Relaxed structures from a DFT study of O3 adsorbed on bare bixbyite In2O3(111)

They can include metastable forms and reference structures, such as a clean host or a free molecule. Learned potentials proposed many of the starting structures, and made any amorphous part.

A slab (In48O75), relaxed in r2SCAN+rVV10 with the first 40 atoms held:
123
Lattice="14.3236 0 0 -7.1618 12.4046 0 0 0 25" pbc="T T F"
O -0.072 6.263 5
O 1.769 9.211 5
O -1.705 9.331 5
O 3.417 6.011 5.369
O -3.668 6.436 5.37
O 0.243 12.359 5.369
O 10.505 0.03 5.508
O 8.788 2.981 5.468
O 1.933 3.287 5.507
O 5.347 3.3 5.468
O 7.343 6.12 5.468
O 9.039 9.083 5.508
In -0.003 8.268 5.784
In 6.966 1.944 5.857
In 9.152 5.06 5.857
In 5.36 5.396 5.857
In -1.804 5.543 5.966
In 3.259 8.071 5.965
In -1.462 11.191 5.966
In 10.611 2.016 6.104
In 3.6 2.203 6.105
In 1.517 5.307 6.093
In 7.268 8.181 6.105
In -3.327 8.433 6.094
In 1.802 11.065 6.093
In 0.326 2.225 6.333
In -5.4 11.005 6.333
In 5.066 11.575 6.333
O 1.904 0.682 6.372
O 12.775 1.308 6.37
O 6.798 10.41 6.373
O 5.116 0.781 6.595
O 11.085 4.04 6.595
O 5.277 7.579 6.595
O -0.346 4.232 6.854
O 3.665 9.989 6.854
O -3.326 10.585 6.854
O 1.596 7.308 7.069
O -1.633 7.364 7.07
O 0.03 10.133 7.069
O 7.223 2.197 7.953
O 5.445 5.049 7.952
O 8.799 5.135 7.951
O 10.514 1.804 8.229
O 3.464 2.397 8.228
O 7.488 8.21 8.239
O -3.915 8.288 8.345
O 1.927 4.87 8.368
O 1.974 11.625 8.383
O 0.309 1.988 8.472
O -5.601 11.15 8.462
O 5.303 11.666 8.48
In 5.361 1.306 8.739
In 2.041 0.83 8.805
In 12.575 1.356 8.808
In 10.527 3.978 8.756
In 5.605 7.132 8.757
In 6.887 10.222 8.9
In -3.573 10.332 8.948
In -0.007 4.141 8.971
In 7.154 4.129 8.969
In 3.585 10.331 8.985
In 1.734 6.912 9.119
In -2.053 7.446 9.128
In 0.279 10.433 9.139
In 8.713 1.128 9.189
In 3.789 4.291 9.185
In 8.974 6.955 9.153
O 3.913 0.002 9.532
O -0.31 6.277 9.479
O 1.877 8.994 9.493
O -1.596 9.534 9.539
O -1.933 3.386 9.574
O 5.22 9.047 9.625
O 6.825 0.06 9.705
O 10.864 5.86 9.695
O 3.801 6.469 9.71
O 5.506 3.115 9.98
O 8.861 3.201 9.983
O 7.076 6.05 9.971
O 1.613 0.851 10.886
O 12.686 0.952 10.86
O -3.911 10.185 11.013
O 7.24 10.538 10.989
O 0.333 4.026 11.091
O 3.497 10.669 11.109
O 9.186 7.414 11.25
O 9.035 0.672 11.35
O 3.224 4.226 11.339
O -1.94 7.557 11.532
In -0.339 6.043 11.614
O 1.538 6.953 11.585
In 2.073 9.1 11.635
O 0.318 10.229 11.612
In -1.907 9.629 11.73
In -3.764 12.29 11.723
In 7.058 0.043 11.835
In -1.549 2.968 11.839
In 10.712 6.066 11.847
In 3.699 6.25 11.842
In 5.385 9.58 11.886
In 11.035 0.18 11.986
In 1.787 2.722 11.965
In 14.25 0.029 12.095
In 8.945 2.857 12.087
In 5.171 3.206 12.08
In 7.351 6.289 12.07
In 8.738 9.336 12.055
O -1.942 4.973 12.436
O 3.812 8.233 12.444
O -1.898 11.603 12.419
O 3.65 1.835 12.545
O 6.964 2.123 12.463
O 8.968 4.947 12.474
O 5.52 5.276 12.475
O 10.892 2.24 12.576
O 6.937 8.277 12.58
O 0.051 1.988 12.92
O 5.393 11.457 12.945
O -5.388 11.404 13.037
O -3.947 9.009 13.496
O -4.431 11.112 14.259
O -4.523 9.823 14.564

A slab (In48O75), relaxed in r2SCAN+rVV10 with the first 40 atoms held:
123
Lattice="14.3236 0 0 -7.1618 12.4046 0 0 0 25" pbc="T T F"
O -0.072 6.263 5
O 1.769 9.211 5
O -1.705 9.331 5
O 3.417 6.011 5.369
O -3.668 6.436 5.37
O 0.243 12.359 5.369
O 10.505 0.03 5.508
O 8.788 2.981 5.468
O 1.933 3.287 5.507
O 5.347 3.3 5.468
O 7.343 6.12 5.468
O 9.039 9.083 5.508
In -0.003 8.268 5.784
In 6.966 1.944 5.857
In 9.152 5.06 5.857
In 5.36 5.396 5.857
In -1.804 5.543 5.966
In 3.259 8.071 5.965
In -1.462 11.191 5.966
In 10.611 2.016 6.104
In 3.6 2.203 6.105
In 1.517 5.307 6.093
In 7.268 8.181 6.105
In -3.327 8.433 6.094
In 1.802 11.065 6.093
In 0.326 2.225 6.333
In -5.4 11.005 6.333
In 5.066 11.575 6.333
O 1.904 0.682 6.372
O 12.775 1.308 6.37
O 6.798 10.41 6.373
O 5.116 0.781 6.595
O 11.085 4.04 6.595
O 5.277 7.579 6.595
O -0.346 4.232 6.854
O 3.665 9.989 6.854
O -3.326 10.585 6.854
O 1.596 7.308 7.069
O -1.633 7.364 7.07
O 0.03 10.133 7.069
O 7.223 2.191 7.952
O 5.471 5.052 7.951
O 8.804 5.157 7.953
O 10.511 1.802 8.228
O 3.464 2.38 8.239
O 7.499 8.203 8.23
O 1.937 4.871 8.345
O -3.898 8.302 8.382
O 1.975 11.638 8.368
O 0.301 1.978 8.462
O -5.598 11.165 8.48
O 5.28 11.679 8.472
In 10.507 3.99 8.739
In 5.339 1.288 8.757
In 12.578 1.353 8.805
In 5.61 7.127 8.756
In 6.856 10.213 8.807
In 2.022 0.853 8.901
In -0.004 4.145 8.948
In 7.166 4.131 8.969
In -3.582 10.344 8.985
In 3.574 10.328 8.971
In 1.735 6.904 9.127
In -2.018 7.43 9.14
In 0.304 10.45 9.12
In 8.708 1.137 9.185
In 3.808 4.295 9.153
In 8.985 6.982 9.189
O 12.36 3.388 9.531
O -0.302 6.255 9.538
O 1.875 8.998 9.479
O -1.571 9.534 9.493
O 5.191 9.038 9.573
O -3.288 12.402 9.625
O 6.815 0.058 9.71
O 10.853 5.88 9.705
O 3.812 6.479 9.695
O 5.54 3.103 9.971
O 8.868 3.211 9.98
O 7.116 6.074 9.983
O 12.774 0.971 10.886
O 7.151 10.511 10.859
O 1.572 1.002 10.989
O 0.291 3.924 11.012
O -3.832 10.099 11.109
O 3.503 10.68 11.091
O 9.046 0.68 11.339
O 3.304 4.25 11.25
O 9.219 7.489 11.35
O 1.582 6.946 11.531
O -1.862 7.566 11.611
In 2.092 9.09 11.613
In -1.761 9.651 11.634
O 0.366 10.261 11.584
In -1.606 3 11.722
In -0.228 5.938 11.73
In 7.056 0.079 11.841
In 10.752 6.091 11.835
In 3.709 6.245 11.847
In 5.361 9.579 11.839
In -3.833 12.279 11.886
In 11.067 0.187 11.965
In 8.645 9.467 11.985
In 1.864 2.9 12.056
In 8.957 2.876 12.081
In 5.196 3.222 12.071
In 7.372 6.318 12.087
In 7.168 12.326 12.095
O -1.943 4.96 12.418
O 3.82 8.237 12.437
O -1.88 11.59 12.444
O 6.989 2.143 12.475
O 10.903 2.244 12.546
O 8.998 4.97 12.463
O 5.55 5.293 12.474
O 3.681 1.87 12.581
O 6.932 8.312 12.575
O -5.462 11.347 12.945
O 5.409 11.455 12.92
O -0.026 2.037 13.037
O 1.323 4.485 13.494
O -0.258 3.013 14.257
O 0.902 3.585 14.564

A slab (In48O75), relaxed in r2SCAN+rVV10 with the first 40 atoms held:
123
Lattice="14.3236 0 0 -7.1618 12.4046 0 0 0 25" pbc="T T F"
O -0.072 6.263 5
O 1.769 9.211 5
O -1.705 9.331 5
O 3.417 6.011 5.369
O -3.668 6.436 5.37
O 0.243 12.359 5.369
O 10.505 0.03 5.508
O 8.788 2.981 5.468
O 1.933 3.287 5.507
O 5.347 3.3 5.468
O 7.343 6.12 5.468
O 9.039 9.083 5.508
In -0.003 8.268 5.784
In 6.966 1.944 5.857
In 9.152 5.06 5.857
In 5.36 5.396 5.857
In -1.804 5.543 5.966
In 3.259 8.071 5.965
In -1.462 11.191 5.966
In 10.611 2.016 6.104
In 3.6 2.203 6.105
In 1.517 5.307 6.093
In 7.268 8.181 6.105
In -3.327 8.433 6.094
In 1.802 11.065 6.093
In 0.326 2.225 6.333
In -5.4 11.005 6.333
In 5.066 11.575 6.333
O 1.904 0.682 6.372
O 12.775 1.308 6.37
O 6.798 10.41 6.373
O 5.116 0.781 6.595
O 11.085 4.04 6.595
O 5.277 7.579 6.595
O -0.346 4.232 6.854
O 3.665 9.989 6.854
O -3.326 10.585 6.854
O 1.596 7.308 7.069
O -1.633 7.364 7.07
O 0.03 10.133 7.069
O 7.222 2.195 7.952
O 5.459 5.048 7.952
O 8.804 5.149 7.953
O 10.517 1.812 8.23
O 3.47 2.382 8.23
O 7.488 8.203 8.233
O 1.928 4.872 8.357
O -3.912 8.295 8.367
O 1.977 11.649 8.359
O 0.309 1.99 8.467
O -5.598 11.14 8.469
O 5.284 11.681 8.466
In 2.043 0.829 8.835
In 5.348 1.289 8.752
In 12.582 1.362 8.823
In 10.525 3.986 8.752
In 5.599 7.121 8.76
In 6.851 10.216 8.826
In -0.005 4.142 8.98
In 7.162 4.13 8.969
In -3.583 10.334 8.976
In 3.581 10.345 8.968
In 1.732 6.911 9.127
In -2.047 7.434 9.13
In 0.303 10.459 9.117
In 8.715 1.144 9.187
In 3.795 4.281 9.174
In 8.97 6.976 9.186
O -0.326 6.266 9.495
O 1.885 9.015 9.451
O -1.572 9.532 9.481
O -1.939 3.395 9.57
O 5.181 9.033 9.578
O -3.256 12.377 9.58
O 6.826 0.064 9.707
O 10.836 5.881 9.704
O 3.812 6.445 9.72
O 5.526 3.105 9.978
O 8.867 3.213 9.986
O 7.104 6.067 9.981
O 1.625 0.915 10.887
O 12.72 0.957 10.876
O 7.123 10.537 10.88
O 0.33 4.028 11.097
O -3.846 10.088 11.095
O 3.501 10.687 11.09
O 9.038 0.682 11.343
O 3.245 4.189 11.293
O 9.194 7.485 11.348
O 1.554 6.995 11.422
O -1.913 7.576 11.576
In 2.094 9.108 11.592
In -1.769 9.655 11.619
O 0.357 10.264 11.565
In -0.314 6.032 11.676
In 7.048 0.081 11.838
In -1.539 2.96 11.845
In 10.707 6.063 11.835
In 3.667 6.218 11.866
In 5.346 9.589 11.854
In -3.84 12.245 11.851
In 11.052 0.196 11.98
In 1.796 2.752 12
In 8.618 9.473 11.979
In 8.953 2.868 12.088
In 5.168 3.202 12.078
In 7.339 6.314 12.084
In 7.156 12.402 12.143
O -1.976 4.957 12.41
O 3.796 8.226 12.439
O -1.887 11.585 12.434
O 6.972 2.139 12.476
O 8.957 4.963 12.471
O 5.519 5.278 12.462
O 3.657 1.837 12.585
O 10.892 2.244 12.583
O 6.909 8.309 12.575
O 0.056 2 12.946
O -5.469 11.34 12.94
O 5.386 11.456 12.94
O 2.078 5.304 13.586
O 0.253 6.467 13.944
O 1.437 6.129 14.359

A slab (In48O75), relaxed in r2SCAN+rVV10 with the first 40 atoms held:
123
Lattice="14.3236 0 0 -7.1618 12.4046 0 0 0 25" pbc="T T F"
O -0.072 6.263 5
O 1.769 9.211 5
O -1.705 9.331 5
O 3.417 6.011 5.369
O -3.668 6.436 5.37
O 0.243 12.359 5.369
O 10.505 0.03 5.508
O 8.788 2.981 5.468
O 1.933 3.287 5.507
O 5.347 3.3 5.468
O 7.343 6.12 5.468
O 9.039 9.083 5.508
In -0.003 8.268 5.784
In 6.966 1.944 5.857
In 9.152 5.06 5.857
In 5.36 5.396 5.857
In -1.804 5.543 5.966
In 3.259 8.071 5.965
In -1.462 11.191 5.966
In 10.611 2.016 6.104
In 3.6 2.203 6.105
In 1.517 5.307 6.093
In 7.268 8.181 6.105
In -3.327 8.433 6.094
In 1.802 11.065 6.093
In 0.326 2.225 6.333
In -5.4 11.005 6.333
In 5.066 11.575 6.333
O 1.904 0.682 6.372
O 12.775 1.308 6.37
O 6.798 10.41 6.373
O 5.116 0.781 6.595
O 11.085 4.04 6.595
O 5.277 7.579 6.595
O -0.346 4.232 6.854
O 3.665 9.989 6.854
O -3.326 10.585 6.854
O 1.596 7.308 7.069
O -1.633 7.364 7.07
O 0.03 10.133 7.069
O 7.217 2.198 7.958
O 5.459 5.049 7.956
O 8.809 5.155 7.959
O 10.513 1.814 8.231
O 3.468 2.385 8.235
O 7.494 8.203 8.233
O 1.93 4.872 8.362
O -3.906 8.295 8.377
O 1.977 11.648 8.365
O 0.305 1.986 8.465
O -5.595 11.145 8.473
O 5.282 11.677 8.464
In 5.344 1.292 8.755
In 12.579 1.355 8.812
In 10.52 3.988 8.753
In 5.605 7.126 8.754
In 6.854 10.218 8.829
In 2.04 0.834 8.852
In -0.006 4.141 8.961
In 7.158 4.134 8.973
In -3.58 10.337 8.98
In 3.579 10.337 8.969
In 1.735 6.912 9.125
In -2.037 7.434 9.124
In 0.304 10.456 9.118
In 8.712 1.143 9.19
In 3.79 4.284 9.188
In 8.975 6.98 9.193
O -0.317 6.27 9.508
O 1.879 9.008 9.466
O -1.567 9.523 9.493
O -1.945 3.393 9.567
O 5.185 9.033 9.579
O -3.259 12.382 9.591
O 6.823 0.063 9.711
O 10.852 5.881 9.72
O 3.812 6.457 9.704
O 5.515 3.113 9.988
O 8.863 3.217 9.987
O 7.108 6.072 9.988
O 1.626 0.937 10.909
O 12.722 0.944 10.863
O 7.133 10.543 10.879
O 0.324 3.997 11.051
O -3.834 10.089 11.103
O 3.496 10.685 11.089
O 9.037 0.686 11.349
O 3.24 4.233 11.333
O 9.208 7.493 11.353
O 1.572 6.978 11.499
O -1.883 7.565 11.627
In 2.096 9.103 11.603
In -1.764 9.656 11.629
O 0.359 10.262 11.581
In -0.273 6.014 11.67
In 7.048 0.086 11.842
In -1.54 2.934 11.801
In 10.728 6.082 11.845
In 3.709 6.255 11.837
In 5.359 9.605 11.854
In -3.838 12.257 11.867
In 11.055 0.188 11.979
In 1.798 2.777 12.039
In 8.626 9.486 11.985
In 8.955 2.874 12.087
In 5.164 3.214 12.088
In 7.358 6.326 12.09
In 7.161 12.402 12.158
O -1.942 4.946 12.419
O 3.817 8.242 12.441
O -1.884 11.591 12.442
O 6.974 2.15 12.477
O 8.985 4.973 12.478
O 5.536 5.292 12.475
O 3.658 1.85 12.605
O 10.898 2.25 12.565
O 6.922 8.317 12.58
O 5.389 11.462 12.944
O 0.037 2.007 12.953
O -5.461 11.349 12.951
O 1.101 4.793 13.516
O 0.24 4.4 14.45
O -0.728 5.171 14.61

A slab (In48O75), relaxed in r2SCAN+rVV10 with the first 40 atoms held:
123
Lattice="14.3236 0 0 -7.1618 12.4046 0 0 0 25" pbc="T T F"
O -0.072 6.263 5
O 1.769 9.211 5
O -1.705 9.331 5
O 3.417 6.011 5.369
O -3.668 6.436 5.37
O 0.243 12.359 5.369
O 10.505 0.03 5.508
O 8.788 2.981 5.468
O 1.933 3.287 5.507
O 5.347 3.3 5.468
O 7.343 6.12 5.468
O 9.039 9.083 5.508
In -0.003 8.268 5.784
In 6.966 1.944 5.857
In 9.152 5.06 5.857
In 5.36 5.396 5.857
In -1.804 5.543 5.966
In 3.259 8.071 5.965
In -1.462 11.191 5.966
In 10.611 2.016 6.104
In 3.6 2.203 6.105
In 1.517 5.307 6.093
In 7.268 8.181 6.105
In -3.327 8.433 6.094
In 1.802 11.065 6.093
In 0.326 2.225 6.333
In -5.4 11.005 6.333
In 5.066 11.575 6.333
O 1.904 0.682 6.372
O 12.775 1.308 6.37
O 6.798 10.41 6.373
O 5.116 0.781 6.595
O 11.085 4.04 6.595
O 5.277 7.579 6.595
O -0.346 4.232 6.854
O 3.665 9.989 6.854
O -3.326 10.585 6.854
O 1.596 7.308 7.069
O -1.633 7.364 7.07
O 0.03 10.133 7.069
O 7.231 2.206 7.945
O 5.442 5.046 7.949
O 8.805 5.139 7.947
O 10.525 1.808 8.225
O 3.462 2.39 8.234
O 7.487 8.208 8.236
O 1.924 4.87 8.366
O -3.917 8.296 8.353
O 1.973 11.628 8.369
O 0.321 1.983 8.484
O -5.605 11.152 8.465
O 5.294 11.671 8.475
In 5.371 1.309 8.731
In 2.045 0.823 8.827
In 12.582 1.357 8.806
In 10.537 3.985 8.752
In 5.6 7.128 8.754
In 6.868 10.219 8.868
In -0.004 4.143 8.974
In 7.158 4.129 8.961
In -3.596 10.33 8.974
In 3.573 10.331 8.978
In 1.732 6.912 9.119
In 8.973 6.952 9.144
In -2.05 7.461 9.13
In 0.273 10.439 9.141
In 8.726 1.137 9.168
In 3.788 4.289 9.185
O -0.317 6.28 9.482
O 1.87 8.994 9.483
O -3.233 12.402 9.525
O -1.926 3.386 9.572
O 5.2 9.043 9.599
O -1.617 9.552 9.553
O 6.845 0.076 9.689
O 10.873 5.87 9.69
O 3.8 6.469 9.707
O 5.514 3.114 9.975
O 8.875 3.212 9.973
O 7.076 6.042 9.959
O 1.662 0.802 10.942
O 12.714 0.951 10.856
O 7.202 10.534 10.946
O 0.338 4.019 11.098
O -3.95 10.222 11.075
O 3.493 10.67 11.102
O 9.18 7.416 11.235
O 9.082 0.69 11.319
O 3.22 4.236 11.323
In -0.344 6.049 11.615
O 1.532 6.948 11.571
O -1.945 7.583 11.559
In 2.065 9.093 11.626
O 0.335 10.236 11.583
In -1.897 9.673 11.748
In -3.653 12.348 11.72
In 7.132 0.074 11.817
In -1.525 2.963 11.843
In 10.72 6.081 11.835
In 3.694 6.25 11.838
In 5.35 9.574 11.861
In 11.061 0.181 11.979
In 1.806 2.724 11.977
In 8.652 9.321 12.002
In 14.267 0.001 12.087
In 8.985 2.876 12.076
In 5.208 3.224 12.079
In 7.348 6.269 12.055
O 7.014 2.154 12.447
O -1.94 4.974 12.427
O 3.788 8.23 12.446
O -1.801 11.666 12.384
O 8.986 4.962 12.47
O 5.517 5.28 12.476
O 6.871 8.239 12.511
O 3.687 1.889 12.554
O 10.919 2.241 12.578
O 0.075 1.963 12.917
O 5.401 11.445 12.932
O -5.724 11.075 13.412
O -4.467 11.542 13.623
O -4.374 8.937 13.754
O -3.408 9.811 13.773

A slab (In48O75), relaxed in r2SCAN+rVV10 with the first 40 atoms held:
123
Lattice="14.3236 0 0 -7.1618 12.4046 0 0 0 25" pbc="T T F"
O -0.072 6.263 5
O 1.769 9.211 5
O -1.705 9.331 5
O 3.417 6.011 5.369
O -3.668 6.436 5.37
O 0.243 12.359 5.369
O 10.505 0.03 5.508
O 8.788 2.981 5.468
O 1.933 3.287 5.507
O 5.347 3.3 5.468
O 7.343 6.12 5.468
O 9.039 9.083 5.508
In -0.003 8.268 5.784
In 6.966 1.944 5.857
In 9.152 5.06 5.857
In 5.36 5.396 5.857
In -1.804 5.543 5.966
In 3.259 8.071 5.965
In -1.462 11.191 5.966
In 10.611 2.016 6.104
In 3.6 2.203 6.105
In 1.517 5.307 6.093
In 7.268 8.181 6.105
In -3.327 8.433 6.094
In 1.802 11.065 6.093
In 0.326 2.225 6.333
In -5.4 11.005 6.333
In 5.066 11.575 6.333
O 1.904 0.682 6.372
O 12.775 1.308 6.37
O 6.798 10.41 6.373
O 5.116 0.781 6.595
O 11.085 4.04 6.595
O 5.277 7.579 6.595
O -0.346 4.232 6.854
O 3.665 9.989 6.854
O -3.326 10.585 6.854
O 1.596 7.308 7.069
O -1.633 7.364 7.07
O 0.03 10.133 7.069
O 7.237 2.187 7.946
O 5.479 5.049 7.944
O 8.804 5.153 7.95
O 10.523 1.812 8.231
O 3.472 2.376 8.229
O 7.488 8.202 8.23
O 1.924 4.864 8.352
O -3.908 8.301 8.376
O 1.978 11.651 8.357
O 0.306 1.988 8.472
O -5.6 11.165 8.479
O 5.284 11.684 8.473
In 10.517 3.994 8.738
In 5.349 1.285 8.753
In 12.581 1.359 8.803
In 5.59 7.122 8.769
In 6.851 10.209 8.805
In 2.035 0.852 8.873
In 0.008 4.139 8.98
In 7.174 4.127 8.967
In -3.586 10.34 8.984
In 3.573 10.336 8.966
In 3.82 4.294 9.126
In 1.735 6.908 9.133
In -2.035 7.426 9.133
In 0.304 10.453 9.114
In 8.715 1.14 9.183
In 8.97 6.981 9.184
O 1.88 9.019 9.448
O -1.944 3.397 9.549
O -0.33 6.229 9.528
O -1.575 9.53 9.486
O 5.183 9.04 9.572
O -3.285 12.4 9.624
O 6.818 0.054 9.707
O 10.835 5.882 9.701
O 3.808 6.452 9.716
O 5.569 3.084 9.961
O 8.881 3.211 9.983
O 7.109 6.069 9.977
O 12.752 0.986 10.886
O 7.14 10.509 10.856
O 1.592 1.006 10.96
O 0.298 3.946 11.132
O -3.84 10.097 11.107
O 3.502 10.68 11.089
O 3.319 4.159 11.173
O 9.046 0.679 11.334
O 9.192 7.489 11.344
O 1.549 6.989 11.415
O -1.898 7.575 11.597
In 2.094 9.088 11.589
In -1.763 9.655 11.625
O 0.362 10.261 11.572
In -1.639 3.007 11.745
In -0.293 6.023 11.726
In 7.058 0.07 11.838
In 10.699 6.083 11.831
In 5.34 9.562 11.844
In 3.607 6.177 11.905
In -3.83 12.266 11.885
In 11.057 0.18 11.972
In 8.63 9.466 11.982
In 1.902 2.879 12.055
In 8.944 2.871 12.085
In 5.198 3.208 12.055
In 7.322 6.313 12.083
In 7.162 12.333 12.07
O -2 4.961 12.391
O 3.798 8.21 12.429
O -1.882 11.587 12.444
O 6.984 2.126 12.48
O 8.951 4.965 12.463
O 5.513 5.275 12.461
O 3.684 1.851 12.62
O 10.887 2.231 12.578
O 6.919 8.312 12.581
O -5.471 11.352 12.932
O 5.408 11.455 12.915
O 0.054 2.014 12.95
O 2.247 4.891 13.361
O 0.322 5.924 13.966
O 1.48 5.472 14.369

A slab (In48O75), relaxed in r2SCAN+rVV10 with the first 40 atoms held:
123
Lattice="14.3236 0 0 -7.1618 12.4046 0 0 0 25" pbc="T T F"
O -0.072 6.263 5
O 1.769 9.211 5
O -1.705 9.331 5
O 3.417 6.011 5.369
O -3.668 6.436 5.37
O 0.243 12.359 5.369
O 10.505 0.03 5.508
O 8.788 2.981 5.468
O 1.933 3.287 5.507
O 5.347 3.3 5.468
O 7.343 6.12 5.468
O 9.039 9.083 5.508
In -0.003 8.268 5.784
In 6.966 1.944 5.857
In 9.152 5.06 5.857
In 5.36 5.396 5.857
In -1.804 5.543 5.966
In 3.259 8.071 5.965
In -1.462 11.191 5.966
In 10.611 2.016 6.104
In 3.6 2.203 6.105
In 1.517 5.307 6.093
In 7.268 8.181 6.105
In -3.327 8.433 6.094
In 1.802 11.065 6.093
In 0.326 2.225 6.333
In -5.4 11.005 6.333
In 5.066 11.575 6.333
O 1.904 0.682 6.372
O 12.775 1.308 6.37
O 6.798 10.41 6.373
O 5.116 0.781 6.595
O 11.085 4.04 6.595
O 5.277 7.579 6.595
O -0.346 4.232 6.854
O 3.665 9.989 6.854
O -3.326 10.585 6.854
O 1.596 7.308 7.069
O -1.633 7.364 7.07
O 0.03 10.133 7.069
O 7.229 2.203 7.946
O 5.444 5.047 7.949
O 8.795 5.134 7.942
O 10.52 1.805 8.224
O 3.466 2.388 8.234
O 7.488 8.207 8.233
O 1.935 4.866 8.355
O -3.915 8.306 8.365
O 1.972 11.629 8.373
O 0.319 1.981 8.48
O -5.599 11.151 8.471
O 5.303 11.667 8.477
In 5.372 1.309 8.73
In 2.047 0.827 8.82
In 12.578 1.359 8.796
In 10.533 3.98 8.751
In 5.603 7.13 8.753
In 6.878 10.215 8.881
In 0.002 4.141 8.966
In 7.156 4.129 8.963
In -3.598 10.333 8.992
In 3.577 10.331 8.98
In 1.738 6.912 9.114
In 8.975 6.948 9.134
In -2.044 7.457 9.133
In 0.271 10.442 9.14
In 8.721 1.135 9.177
In 3.791 4.291 9.182
O -0.297 6.269 9.454
O 1.868 8.997 9.483
O -3.234 12.403 9.531
O -1.925 3.386 9.568
O 5.211 9.045 9.614
O -1.625 9.574 9.553
O 6.838 0.077 9.7
O 10.859 5.859 9.674
O 3.802 6.476 9.702
O 5.512 3.116 9.977
O 8.87 3.207 9.974
O 7.074 6.046 9.963
O 12.691 0.954 10.844
O 1.662 0.828 10.929
O 7.239 10.514 10.963
O 0.342 4.024 11.086
O -3.95 10.257 11.139
O 3.491 10.67 11.098
O 9.183 7.42 11.217
O 9.063 0.685 11.331
O 3.223 4.247 11.32
O -1.927 7.543 11.434
In -0.337 6.044 11.592
O 1.538 6.955 11.572
In 2.071 9.098 11.625
O 0.328 10.233 11.597
In -3.652 12.385 11.721
In 7.108 0.072 11.83
In -1.536 2.973 11.835
In 10.727 6.082 11.825
In 3.694 6.259 11.834
In -1.875 9.646 11.755
In 5.373 9.577 11.871
In 14.248 0.025 12.048
In 11.045 0.18 11.979
In 1.801 2.74 11.977
In 8.699 9.306 12.042
In 8.976 2.878 12.079
In 5.21 3.243 12.08
In 7.358 6.281 12.059
O -1.936 4.979 12.427
O 3.806 8.237 12.441
O -1.828 11.657 12.408
O 7.003 2.158 12.453
O 8.988 4.966 12.461
O 5.523 5.299 12.476
O 3.687 1.915 12.564
O 10.91 2.243 12.572
O 6.917 8.26 12.569
O 0.063 1.98 12.902
O 5.394 11.452 12.919
O -5.863 11.204 13.425
O -4.637 11.685 13.635
O -4.191 8.594 13.652
O -2.936 8.986 13.68
